Relaxed structures from a DFT study of the CsCl-type RuSi(110) / 7 atomic planes of N-terminated rock-salt TiN(111) / CsCl-type RuSi(110) junction

They can include metastable forms and reference structures, such as a clean host or a free molecule. Learned potentials proposed many of the starting structures, and made any amorphous part.

The stack (N44Ru68Si68Ti33), relaxed in r2SCAN under constraints:
213
Lattice="5.0922 0 0 -1.9854 16.5885 0 0 0 41" pbc="T T F"
Si 0.206 0.355 6.5
Ru 2.752 0.355 6.5
Ru 1.014 2.725 6.5
Si 3.56 2.725 6.5
Si 1.821 5.094 6.5
Ru 4.367 5.094 6.5
Si 0.083 7.464 6.5
Ru 2.629 7.464 6.5
Ru 0.89 9.834 6.5
Si 3.436 9.834 6.5
Ru -0.848 12.204 6.5
Si 1.698 12.204 6.5
Si -0.041 14.574 6.5
Ru 2.505 14.574 6.5
Si 1.883 1.54 8.559
Ru 4.429 1.54 8.559
Si 0.144 3.91 8.559
Ru 2.69 3.91 8.559
Ru 0.952 6.279 8.559
Si 3.498 6.279 8.559
Ru -0.787 8.649 8.559
Si 1.759 8.649 8.559
Si 0.021 11.019 8.559
Ru 2.567 11.019 8.559
Ru 0.829 13.389 8.559
Si 3.375 13.389 8.559
Ru -0.91 15.758 8.559
Si 1.636 15.758 8.559
Ru 0.892 9.843 10.531
Ru 2.768 0.368 10.599
Ru 1.057 2.729 10.582
Si 3.593 2.746 10.646
Ru 4.396 5.106 10.621
Si 0.104 7.443 10.604
Ru 2.583 7.418 10.586
Si 3.403 9.832 10.6
Ru -0.88 12.199 10.578
Si 1.668 12.209 10.613
Si -0.057 14.603 10.619
Ru 2.5 14.585 10.579
Si 0.199 0.401 10.659
Si 1.835 5.06 10.67
Ru -0.784 8.638 12.469
Ru 4.464 1.592 12.628
Si 1.707 8.676 12.642
Ru 2.493 10.994 12.596
Ru 0.791 13.388 12.58
Si 3.325 13.405 12.629
Ru -0.904 15.777 12.62
Si 1.912 1.602 12.682
Ru 2.704 3.971 12.688
Si 3.628 6.284 12.731
Si -0.058 11.021 12.662
Si 1.646 15.793 12.688
Ru 0.956 6.234 12.774
Si 0.038 3.95 13.075
Ru -0.954 12.236 14.547
Ru 2.716 0.399 14.601
Ru 2.741 7.675 14.572
Ru 0.606 9.731 14.605
Ru 2.523 14.478 14.574
Si 2.431 5.246 14.671
Si 0.034 0.431 14.787
Ru 1.13 2.627 14.778
Si 0.129 7.202 14.814
Si 0.01 14.729 14.775
Si 3.049 10.127 14.949
Si 1.376 12.256 14.851
N 2.544 1.796 16.329
N 0.024 3.32 16.382
N 2.616 4.881 16.356
N 0.167 6.455 16.426
N 5.047 0.292 16.547
N 0.475 12.395 16.475
N 0.373 15.36 16.456
N 2.807 7.963 16.635
N 2.947 10.844 16.59
N 2.981 13.888 16.615
N 0.287 9.433 16.654
Ti 3.444 3.273 17.392
Ti 0.864 4.79 17.384
Ti 3.491 6.368 17.423
Ti 3.279 0.344 17.465
Ti 0.829 1.839 17.478
Ti 1.081 7.884 17.556
Ti 1.19 10.833 17.599
Ti -1.284 12.398 17.578
Ti 1.296 13.897 17.608
Ti -1.283 15.371 17.577
Ti 3.712 9.364 17.743
N 4.216 1.83 18.733
N 1.73 3.349 18.694
N 4.339 4.869 18.704
N 1.648 0.318 18.802
N 1.867 6.383 18.784
N 2.15 15.405 18.837
N -0.604 7.882 18.892
N 1.992 9.403 18.939
N -0.481 10.905 18.924
N 2.109 12.391 18.884
N -0.406 13.888 18.868
Ti 0.03 3.327 19.938
Ti 2.618 4.824 19.908
Ti 5.013 0.345 19.987
Ti 2.53 1.859 19.974
Ti 0.154 6.355 19.97
Ti 0.476 15.415 20.044
Ti 2.782 7.886 20.119
Ti 0.406 12.382 20.114
Ti 3.015 13.896 20.102
Ti 0.318 9.417 20.181
Ti 2.906 10.913 20.151
N 0.944 4.838 21.15
N 3.342 0.353 21.221
N 0.827 1.85 21.205
N 3.418 3.336 21.165
N 3.54 6.359 21.197
N 1.069 7.858 21.305
N 1.289 13.923 21.287
N -1.199 15.425 21.252
N 3.689 9.372 21.385
N 1.206 10.892 21.395
N -1.279 12.411 21.356
Ti 4.316 4.877 22.346
Ti 1.64 0.344 22.479
Ti 4.22 1.843 22.512
Ti 1.746 3.409 22.49
Ti 1.856 6.357 22.534
Ti 2.234 15.458 22.512
Ti 2.107 12.402 22.61
Ti -0.342 13.897 22.624
Ti -0.555 7.873 22.666
Ti 2.073 9.451 22.706
Ti -0.507 10.968 22.697
N 2.649 4.808 23.435
N 5.048 0.354 23.474
N -0.01 3.397 23.498
N 0.129 6.279 23.454
N 2.982 13.949 23.542
N 2.461 1.846 23.614
N 0.578 15.47 23.633
N 2.769 7.786 23.663
N 0.32 9.36 23.733
N 2.912 10.922 23.707
N 0.392 12.445 23.76
Si -0.112 4.113 25.14
Si 1.56 1.984 25.237
Si 2.806 7.04 25.276
Ru 1.805 11.615 25.311
Si 2.901 13.811 25.302
Si 0.939 16.101 25.314
Si 0.505 8.995 25.418
Ru 3.89 2.005 25.543
Ru 2.329 4.51 25.484
Ru 0.195 6.566 25.517
Ru 0.22 13.843 25.489
Ru -1.573 16.352 25.516
Si 2.898 10.292 27.014
Ru 1.979 8.009 27.315
Si 2.993 3.22 27.427
Si 1.229 5.566 27.448
Si -0.693 7.958 27.358
Ru 0.23 10.271 27.401
Si 1.023 12.64 27.407
Si -0.696 15.037 27.401
Si 4.702 0.837 27.46
Ru 2.143 0.855 27.51
Ru 0.441 3.249 27.495
Ru 3.563 12.651 27.461
Ru 1.853 15.055 27.47
Ru 3.718 5.604 27.621
Si 1.099 9.183 29.42
Si -0.659 11.497 29.444
Si 2.736 13.842 29.431
Si 1.266 2.034 29.477
Ru 3.814 2.044 29.512
Si -0.469 4.411 29.489
Ru 0.351 6.825 29.503
Si 2.83 6.801 29.486
Ru 3.631 9.137 29.468
Ru 1.877 11.514 29.508
Ru 0.166 13.875 29.491
Ru -1.552 16.247 29.511
Si 1.006 16.229 29.471
Ru 2.042 4.401 29.559
Ru 2.106 0.854 31.531
Si 4.652 0.854 31.531
Ru 0.367 3.224 31.531
Si 2.913 3.224 31.531
Si 1.175 5.594 31.531
Ru 3.721 5.594 31.531
Si -0.564 7.964 31.531
Ru 1.982 7.964 31.531
Ru 0.244 10.334 31.531
Si 2.79 10.334 31.531
Ru -1.495 12.703 31.531
Si 1.051 12.703 31.531
Si -0.687 15.073 31.531
Ru 1.859 15.073 31.531
Si 1.236 2.039 33.59
Ru 3.783 2.039 33.59
Si -0.502 4.409 33.59
Ru 2.044 4.409 33.59
Ru 0.305 6.779 33.59
Si 2.852 6.779 33.59
Si 1.113 9.149 33.59
Ru 3.659 9.149 33.59
Si -0.625 11.518 33.59
Ru 1.921 11.518 33.59
Ru 0.182 13.888 33.59
Si 2.728 13.888 33.59
Ru -1.556 16.258 33.59
Si 0.99 16.258 33.59

The stack (N44Ru68Si68Ti33), relaxed in r2SCAN under constraints:
213
Lattice="5.0922 0 0 -1.9854 16.5885 0 0 0 41" pbc="T T F"
Ru 2.369 0.655 6.5
Si 4.916 0.655 6.5
Ru 0.631 3.025 6.5
Si 3.177 3.025 6.5
Si 1.438 5.395 6.5
Ru 3.985 5.395 6.5
Si -0.3 7.764 6.5
Ru 2.246 7.764 6.5
Ru 0.507 10.134 6.5
Si 3.054 10.134 6.5
Ru -1.231 12.504 6.5
Si 1.315 12.504 6.5
Si -0.424 14.874 6.5
Ru 2.123 14.874 6.5
Si 1.5 1.84 8.559
Ru 4.046 1.84 8.559
Si -0.238 4.21 8.559
Ru 2.308 4.21 8.559
Ru 0.569 6.579 8.559
Si 3.115 6.579 8.559
Si 1.377 8.949 8.559
Ru 3.923 8.949 8.559
Si -0.362 11.319 8.559
Ru 2.184 11.319 8.559
Ru 0.446 13.689 8.559
Si 2.992 13.689 8.559
Ru -1.293 16.059 8.559
Si 1.253 16.059 8.559
Ru 0.636 3.038 10.536
Ru 2.324 0.614 10.578
Si 4.937 0.63 10.606
Si 3.146 3.02 10.596
Si 1.409 5.402 10.611
Ru 3.952 5.389 10.582
Si -0.316 7.795 10.618
Ru 2.237 7.772 10.592
Ru 0.526 10.147 10.601
Ru -1.186 12.509 10.582
Si 1.352 12.525 10.645
Ru 2.149 14.884 10.613
Si 3.049 10.182 10.657
Si -0.405 14.839 10.668
Ru 4.041 1.829 12.468
Si 1.461 1.846 12.635
Ru 2.232 4.191 12.614
Ru 0.517 6.57 12.599
Si 3.086 6.571 12.638
Ru 3.932 8.969 12.624
Ru 2.228 11.371 12.631
Si -0.313 4.191 12.656
Si 1.398 8.98 12.69
Si -0.317 11.377 12.685
Ru 0.47 13.746 12.684
Ru -1.286 16.013 12.75
Si 1.389 16.045 12.732
Si 2.9 13.725 13.064
Ru 2.494 0.823 14.564
Ru 0.384 2.895 14.587
Ru 3.901 5.373 14.575
Ru 2.287 7.639 14.57
Ru 0.496 10.162 14.604
Si -0.247 7.91 14.741
Si 0.217 14.985 14.7
Si 4.992 0.344 14.827
Si 1.165 5.41 14.784
Si 2.917 10.221 14.769
Ru -1.081 12.422 14.767
Si 2.85 3.231 14.894
N 0.337 11.601 16.332
N 0.248 5.58 16.405
N 0.138 8.584 16.402
N 2.919 13.121 16.398
N 0.425 14.677 16.396
N 3.053 16.214 16.445
N 2.748 4.032 16.505
N 2.836 10.083 16.524
N 2.59 1.113 16.625
N 0.074 2.594 16.626
N 2.763 7.093 16.579
Ti 1.073 10.121 17.448
Ti 1.227 13.058 17.381
Ti -1.327 14.571 17.433
Ti 0.879 1.066 17.542
Ti 0.974 4.019 17.537
Ti 3.582 5.593 17.506
Ti 1.074 7.104 17.531
Ti -1.384 11.627 17.454
Ti 1.321 16.151 17.501
Ti 3.591 8.581 17.584
Ti 3.492 2.535 17.717
N 2.016 11.62 18.732
N -0.462 13.145 18.707
N 1.883 5.577 18.814
N -0.632 7.079 18.813
N 1.906 8.609 18.791
N -0.572 10.107 18.776
N 2.144 14.652 18.751
N -0.327 16.163 18.832
N 4.28 1.056 18.886
N 1.78 2.579 18.893
N 4.393 4.091 18.864
Ti 0.291 11.634 19.938
Ti 2.932 13.138 19.943
Ti 0.151 5.59 20.025
Ti 2.752 7.099 20.026
Ti 0.261 8.608 20.027
Ti 2.807 10.099 19.969
Ti 0.457 14.62 19.986
Ti 2.572 1.06 20.109
Ti 0.121 2.564 20.114
Ti 2.697 4.1 20.083
Ti 3.062 16.167 20.066
N 1.044 7.119 21.239
N 3.621 8.621 21.238
N 1.111 10.108 21.188
N -1.368 11.619 21.159
N 1.224 13.143 21.166
N -1.247 14.624 21.22
N 0.874 1.053 21.345
N 3.488 2.578 21.32
N 0.984 4.091 21.276
N 3.598 5.589 21.261
N 1.375 16.135 21.301
Ti 2.012 11.663 22.335
Ti 1.913 5.618 22.469
Ti -0.662 7.095 22.52
Ti 1.922 8.605 22.547
Ti -0.562 10.18 22.515
Ti -0.467 13.132 22.509
Ti 1.796 2.571 22.598
Ti 4.431 4.077 22.604
Ti 2.198 14.636 22.552
Ti -0.247 16.216 22.62
Ti 4.277 1.14 22.67
N 0.338 11.604 23.426
N 2.914 13.085 23.427
N 2.668 4.115 23.528
N 2.741 7.105 23.473
N 2.757 10.167 23.545
N 0.164 8.618 23.647
N 0.465 14.573 23.607
N 2.585 1.077 23.655
N 0.075 2.597 23.72
N 0.274 5.615 23.65
N 3.094 16.11 23.657
Si 2.654 10.965 25.158
Si 0.512 13.853 25.225
Ru 1.493 1.776 25.285
Si 2.587 3.976 25.283
Si 0.659 6.287 25.311
Si -0.753 8.787 25.268
Ru -0.084 4.035 25.449
Si -1.792 15.8 25.352
Ru 3.217 6.557 25.483
Ru 1.602 8.823 25.479
Ru 0.028 11.302 25.465
Ru 3.009 13.374 25.488
Si 2.604 0.471 26.988
Si 2.129 14.74 27.32
Ru -0.288 14.772 27.302
Ru 5.033 0.45 27.368
Si 0.728 2.82 27.367
Ru 3.276 2.826 27.421
Ru 1.571 5.227 27.429
Si 4.106 5.217 27.362
Si 2.418 7.625 27.415
Si 0.724 10.006 27.397
Ru 3.271 10.005 27.439
Si -1.05 12.35 27.417
Ru -0.107 7.626 27.454
Ru 1.462 12.367 27.584
Si 4.152 1.672 29.407
Si 2.454 4.015 29.395
Si 0.727 6.402 29.435
Si -0.998 8.795 29.441
Si 0.567 13.567 29.446
Si -1.17 15.946 29.385
Ru 1.369 15.901 29.439
Ru 1.597 1.687 29.471
Ru -0.115 4.05 29.451
Ru 3.266 6.424 29.462
Ru 1.552 8.807 29.471
Ru -0.225 11.159 29.516
Si 2.357 11.177 29.456
Ru 3.179 13.582 29.474
Ru -0.035 0.508 31.493
Si 2.511 0.508 31.493
Si 0.773 2.878 31.493
Ru 3.319 2.878 31.493
Ru 1.58 5.248 31.493
Si 4.126 5.248 31.493
Ru -0.158 7.617 31.493
Si 2.388 7.617 31.493
Si 0.649 9.987 31.493
Ru 3.195 9.987 31.493
Si -1.089 12.357 31.493
Ru 1.457 12.357 31.493
Ru -0.282 14.727 31.493
Si 2.264 14.727 31.493
Ru 1.642 1.693 33.553
Si 4.188 1.693 33.553
Ru -0.097 4.063 33.553
Si 2.449 4.063 33.553
Si 0.711 6.433 33.553
Ru 3.257 6.433 33.553
Si -1.028 8.802 33.553
Ru 1.518 8.802 33.553
Ru -0.22 11.172 33.553
Si 2.326 11.172 33.553
Si 0.587 13.542 33.553
Ru 3.134 13.542 33.553
Si -1.151 15.912 33.553
Ru 1.395 15.912 33.553

The stack (N44Ru68Si68Ti33), relaxed in r2SCAN under constraints:
213
Lattice="5.0922 0 0 -1.9854 16.5885 0 0 0 41" pbc="T T F"
Ru 1.166 2.315 6.5
Si 3.712 2.315 6.5
Si 1.974 4.685 6.5
Ru 4.52 4.685 6.5
Si 0.235 7.055 6.5
Ru 2.782 7.055 6.5
Ru 1.043 9.425 6.5
Si 3.589 9.425 6.5
Ru -0.696 11.794 6.5
Si 1.851 11.794 6.5
Si 0.112 14.164 6.5
Ru 2.658 14.164 6.5
Si -1.627 16.534 6.5
Ru 0.92 16.534 6.5
Si 2.036 1.13 8.559
Ru 4.582 1.13 8.559
Si 0.297 3.5 8.559
Ru 2.843 3.5 8.559
Ru 1.105 5.87 8.559
Si 3.651 5.87 8.559
Ru -0.634 8.24 8.559
Si 1.912 8.24 8.559
Si 0.174 10.609 8.559
Ru 2.72 10.609 8.559
Ru 0.981 12.979 8.559
Si 3.527 12.979 8.559
Ru -0.757 15.349 8.559
Si 1.789 15.349 8.559
Ru 2.775 7.04 10.535
Ru 1.177 2.308 10.598
Si 3.729 2.283 10.625
Ru -0.541 4.686 10.581
Si 2.008 4.669 10.614
Si 0.267 7.055 10.593
Ru 1.089 9.467 10.575
Si 3.571 9.45 10.601
Ru -0.717 11.786 10.604
Si 0.071 14.149 10.647
Ru 2.614 14.162 10.58
Ru 0.898 16.521 10.602
Si 1.835 11.834 10.659
Si -1.624 16.488 10.664
Ru -0.625 8.248 12.461
Ru 4.566 1.107 12.625
Ru 2.902 3.51 12.614
Ru 1.177 5.879 12.61
Si 1.962 8.228 12.616
Ru -0.804 15.3 12.637
Si 2.014 1.096 12.699
Si 0.325 3.503 12.652
Si 3.734 5.874 12.653
Si 0.046 10.628 12.711
Ru 2.721 10.662 12.732
Ru 0.959 12.93 12.675
Si 1.743 15.298 12.693
Si -1.474 12.949 13.073
Ru 0.939 9.262 14.535
Ru 1.119 2.421 14.58
Ru -0.481 4.71 14.599
Ru 3.027 7.167 14.566
Ru 0.927 16.495 14.619
Si 1.215 11.693 14.68
Si 3.659 2.145 14.776
Si 2.246 4.646 14.795
Si 0.559 6.855 14.85
Si 3.544 9.742 14.785
Ru 2.506 14.248 14.777
Si -1.489 16.45 14.804
N 3.273 1.485 16.448
N 3.176 4.457 16.406
N 0.675 5.995 16.446
N 3.483 10.467 16.395
N 1.005 12.011 16.37
N -1.493 13.568 16.4
N 1.083 15.081 16.362
N 0.66 2.941 16.609
N 3.36 7.46 16.586
N 0.83 8.956 16.577
N -1.413 16.578 16.563
Ti 2.751 12.082 17.42
Ti 0.188 13.602 17.373
Ti -0.157 4.469 17.532
Ti 2.469 6.035 17.511
Ti 2.554 9.01 17.46
Ti 0.119 10.514 17.477
Ti 2.8 15.038 17.484
Ti 0.345 16.54 17.504
Ti 4.907 1.486 17.628
Ti 2.335 2.959 17.557
Ti -0.052 7.523 17.648
N -0.708 12.032 18.716
N 1.884 13.537 18.719
N 1.493 1.459 18.85
N 1.548 4.472 18.821
N 4.138 5.958 18.819
N 1.663 7.487 18.831
N -0.832 9.02 18.813
N 1.79 10.516 18.755
N -0.602 15.047 18.769
N 1.983 16.55 18.827
N 4.05 2.971 18.858
Ti 0.976 12.046 19.938
Ti 0.748 5.961 20.022
Ti 3.37 7.498 20.019
Ti 0.9 9.035 20.015
Ti 3.468 10.518 19.984
Ti -1.491 13.525 19.953
Ti 1.089 15.024 19.99
Ti -1.426 16.561 20.048
Ti 3.139 1.471 20.085
Ti 0.671 2.95 20.1
Ti 3.272 4.478 20.054
N 2.479 5.976 21.225
N -0.015 7.51 21.207
N 2.602 9.039 21.219
N 0.1 10.524 21.216
N 2.69 12.025 21.18
N 0.154 13.538 21.188
N 2.772 15.035 21.211
N 4.857 1.459 21.319
N 2.356 2.964 21.321
N -0.143 4.48 21.283
N 0.265 16.538 21.269
Ti 1.7 7.473 22.39
Ti 1.833 13.511 22.41
Ti -0.821 8.961 22.527
Ti 1.805 10.527 22.506
Ti -0.687 12.037 22.481
Ti -0.682 15.045 22.534
Ti 3.989 2.914 22.618
Ti 1.529 4.483 22.559
Ti 4.186 5.987 22.578
Ti 1.954 16.547 22.554
Ti 1.459 1.395 22.665
N 0.988 12.056 23.429
N 0.818 6.04 23.461
N 3.38 7.536 23.452
N 1.076 15.007 23.475
N 3.14 1.429 23.638
N 3.257 4.529 23.643
N 0.972 9.001 23.591
N 3.564 10.54 23.632
N 3.467 13.511 23.59
N 0.643 2.986 23.668
N -1.421 16.504 23.677
Si 1.089 8.142 25.188
Si -0.599 10.351 25.244
Si 1.151 15.135 25.234
Ru 4.234 0.749 25.261
Si 3.196 5.254 25.253
Si 3.081 12.851 25.262
Si 0.434 3.304 25.357
Ru 2.129 10.287 25.44
Ru -1.264 15.09 25.419
Ru 0.709 5.735 25.503
Ru 3.713 7.83 25.472
Ru 0.529 12.576 25.458
Si 3.122 2.048 26.965
Ru 4.019 4.336 27.306
Si 1.601 4.369 27.327
Si -0.366 13.901 27.339
Si 3.011 16.288 27.345
Ru 0.689 2.067 27.363
Si -0.314 6.77 27.422
Ru 0.47 9.118 27.428
Si 3.006 9.123 27.385
Ru -1.254 11.487 27.424
Si 1.323 11.494 27.386
Ru 2.174 13.89 27.413
Ru 0.466 16.285 27.401
Ru 2.273 6.749 27.576
Si 1.577 0.848 29.391
Si -0.187 3.163 29.379
Ru 2.365 3.211 29.434
Si 3.168 5.547 29.437
Si 1.381 7.942 29.445
Si -0.361 10.328 29.424
Ru 0.471 12.689 29.44
Si 3.011 12.715 29.413
Ru -1.236 15.065 29.436
Si 1.286 15.098 29.374
Ru 4.126 0.835 29.458
Ru 0.559 5.531 29.463
Ru 3.965 7.957 29.503
Ru 2.189 10.311 29.457
Ru 0.666 2.018 31.479
Si 3.212 2.018 31.479
Si 1.474 4.388 31.479
Ru 4.02 4.388 31.479
Si -0.265 6.758 31.479
Ru 2.281 6.758 31.479
Ru 0.543 9.128 31.479
Si 3.089 9.128 31.479
Ru -1.196 11.498 31.479
Si 1.35 11.498 31.479
Si -0.388 13.867 31.479
Ru 2.158 13.867 31.479
Ru 0.42 16.237 31.479
Si 2.966 16.237 31.479
Si 1.536 0.833 33.538
Ru 4.082 0.833 33.538
Si -0.203 3.203 33.538
Ru 2.343 3.203 33.538
Ru 0.605 5.573 33.538
Si 3.151 5.573 33.538
Si 1.412 7.943 33.538
Ru 3.958 7.943 33.538
Si -0.326 10.313 33.538
Ru 2.22 10.313 33.538
Ru 0.481 12.682 33.538
Si 3.027 12.682 33.538
Ru -1.257 15.052 33.538
Si 1.289 15.052 33.538

The stack (N44Ru69Si69Ti33), relaxed in r2SCAN under constraints:
215
Lattice="5.0922 0 0 -1.9854 16.5885 0 0 0 41" pbc="T T F"
Si 1.677 1.185 6.5
Ru 4.223 1.185 6.5
Si -0.062 3.555 6.5
Ru 2.484 3.555 6.5
Ru 0.746 5.924 6.5
Si 3.292 5.924 6.5
Ru -0.993 8.294 6.5
Si 1.553 8.294 6.5
Si -0.185 10.664 6.5
Ru 2.361 10.664 6.5
Ru 0.622 13.034 6.5
Si 3.169 13.034 6.5
Ru -1.116 15.404 6.5
Si 1.43 15.404 6.5
Si 0 0 8.559
Ru 2.546 0 8.559
Ru 0.808 2.37 8.559
Si 3.354 2.37 8.559
Si 1.615 4.74 8.559
Ru 4.161 4.74 8.559
Si -0.123 7.109 8.559
Ru 2.423 7.109 8.559
Ru 0.684 9.479 8.559
Si 3.23 9.479 8.559
Ru -1.054 11.849 8.559
Si 1.492 11.849 8.559
Si -0.247 14.219 8.559
Ru 2.299 14.219 8.559
Ru 0.624 13.026 10.532
Ru -1.112 15.422 10.549
Si 1.656 1.18 10.635
Ru 4.193 1.18 10.603
Si -0.067 3.563 10.639
Ru 2.488 3.56 10.607
Ru 0.749 5.922 10.602
Si 3.293 5.928 10.639
Si 1.557 8.289 10.636
Ru 4.094 8.285 10.584
Si -0.168 10.674 10.622
Ru 2.381 10.666 10.59
Si 3.191 13.036 10.618
Si 1.401 15.404 10.618
Ru 2.286 14.223 12.499
Ru 0.786 2.361 12.629
Ru 2.42 7.109 12.65
Ru 0.68 9.469 12.596
Si 3.271 9.476 12.641
Ru -0.987 11.894 12.587
Ru 0.487 16.562 12.648
Si 3.339 2.344 12.676
Si 1.641 4.723 12.733
Ru 4.189 4.749 12.658
Si -0.119 7.119 12.748
Si 1.54 11.86 12.689
Si -0.239 14.206 12.709
Si 3.064 16.545 12.701
Ru 2.451 10.629 14.522
Ru 4.174 1.149 14.598
Ru 2.562 3.428 14.633
Ru 0.807 5.898 14.685
Ru 4.044 8.388 14.667
Ru 0.834 13.154 14.68
Ru -1.304 15.23 14.669
Si -0.009 3.616 14.822
Si 1.47 8.26 14.827
Si 1.439 1.171 14.868
Si 3.306 5.932 14.892
Si 0.142 10.64 15.015
Si 1.156 15.584 14.993
Si 3.516 12.716 15.066
N 0.508 4.411 16.437
N 0.637 1.368 16.53
N 0.884 7.553 16.474
N 1.133 16.392 16.621
N 3.155 2.917 16.661
N 3.263 5.953 16.656
N 3.411 9.009 16.712
N 0.798 10.518 16.705
N 3.456 12.052 16.737
N 0.986 13.457 16.773
N -1.505 14.959 16.756
Ti 3.964 1.394 17.617
Ti 1.472 2.909 17.615
Ti 1.516 5.949 17.592
Ti 4.13 7.49 17.616
Ti -0.628 16.409 17.638
Ti 4.003 4.382 17.698
Ti 1.673 8.977 17.755
Ti -0.872 10.453 17.802
Ti 1.734 11.987 17.77
Ti -0.694 13.482 17.804
Ti 1.904 14.921 17.815
N 2.277 1.393 18.918
N -0.238 2.901 18.896
N 2.313 4.43 18.891
N -0.139 5.952 18.899
N 2.463 7.452 18.921
N -0.033 8.972 18.996
N 2.555 10.479 19.044
N 0.194 14.987 19.041
N 2.794 16.485 18.981
N 0.081 11.972 19.077
N 2.685 13.47 19.078
Ti 0.541 1.429 20.133
Ti 3.156 2.929 20.142
Ti 0.656 4.396 20.117
Ti 3.215 5.927 20.092
Ti 0.739 7.438 20.119
Ti 3.375 8.957 20.234
Ti 1.076 16.512 20.185
Ti 0.888 10.48 20.297
Ti 3.47 11.971 20.288
Ti 0.994 13.462 20.298
Ti -1.476 14.989 20.265
N 4.025 4.416 21.334
N 1.545 5.923 21.316
N 3.959 1.429 21.38
N 1.435 2.927 21.37
N 4.136 7.444 21.353
N 1.655 8.938 21.436
N 1.885 15.004 21.447
N -0.587 16.503 21.406
N -0.824 10.445 21.525
N 1.787 11.961 21.548
N -0.695 13.486 21.514
Ti -0.177 5.96 22.503
Ti 2.243 1.424 22.623
Ti -0.272 2.915 22.685
Ti 2.346 4.485 22.669
Ti 2.446 7.439 22.681
Ti 2.835 16.539 22.657
Ti 0.026 8.95 22.804
Ti 0.092 12.048 22.846
Ti 2.709 13.483 22.771
Ti 0.264 14.986 22.792
Ti 2.661 10.537 22.857
N 0.565 1.428 23.632
N 3.244 5.898 23.592
N 0.727 7.371 23.607
N 0.588 4.482 23.662
N -1.512 15.028 23.696
N 3.069 2.923 23.779
N 3.36 8.87 23.808
N 1.181 16.544 23.793
N 0.908 10.431 23.875
N 3.505 11.995 23.852
N 0.986 13.52 23.908
Si 0.471 5.202 25.302
Si 2.146 3.066 25.405
Si 3.406 8.125 25.423
Si 3.523 0.597 25.471
Ru 2.397 12.688 25.464
Si -1.598 14.885 25.456
Ru 2.922 5.589 25.637
Si 1.098 10.077 25.565
Ru 0.815 14.927 25.642
Ru 1.01 0.846 25.67
Ru 4.477 3.084 25.691
Ru 0.79 7.649 25.67
Si 3.498 11.365 27.16
Si -0.095 9.034 27.511
Ru 2.577 9.085 27.466
Si 0.202 1.915 27.613
Ru 1.038 4.321 27.642
Si 3.589 4.299 27.581
Si 1.826 6.643 27.598
Ru 0.827 11.346 27.553
Ru -0.933 13.726 27.612
Si 1.618 13.714 27.556
Si -0.101 16.112 27.554
Ru 2.45 16.13 27.622
Ru 2.741 1.93 27.664
Ru -0.775 6.678 27.773
Si 3.589 0.716 29.624
Si 1.862 3.109 29.631
Si 0.127 5.488 29.642
Si 3.427 7.877 29.636
Ru -0.866 10.215 29.62
Si 1.698 10.26 29.571
Si -0.062 12.574 29.595
Si -1.76 14.918 29.582
Ru 0.761 14.954 29.642
Ru 1.029 0.736 29.663
Ru 4.41 3.123 29.664
Ru 2.635 5.478 29.709
Ru 0.947 7.904 29.654
Ru 2.472 12.593 29.66
Si 0.156 1.931 31.682
Ru 2.702 1.931 31.682
Ru 0.963 4.301 31.682
Si 3.509 4.301 31.682
Ru -0.775 6.671 31.682
Si 1.771 6.671 31.682
Si 0.032 9.04 31.682
Ru 2.578 9.04 31.682
Ru 0.84 11.41 31.682
Si 3.386 11.41 31.682
Ru -0.899 13.78 31.682
Si 1.647 13.78 31.682
Si -0.091 16.15 31.682
Ru 2.455 16.15 31.682
Ru 1.025 0.746 33.741
Si 3.571 0.746 33.741
Si 1.832 3.116 33.741
Ru 4.379 3.116 33.741
Si 0.094 5.486 33.741
Ru 2.64 5.486 33.741
Ru 0.902 7.856 33.741
Si 3.448 7.856 33.741
Ru -0.837 10.225 33.741
Si 1.709 10.225 33.741
Si -0.029 12.595 33.741
Ru 2.517 12.595 33.741
Si -1.768 14.965 33.741
Ru 0.778 14.965 33.741
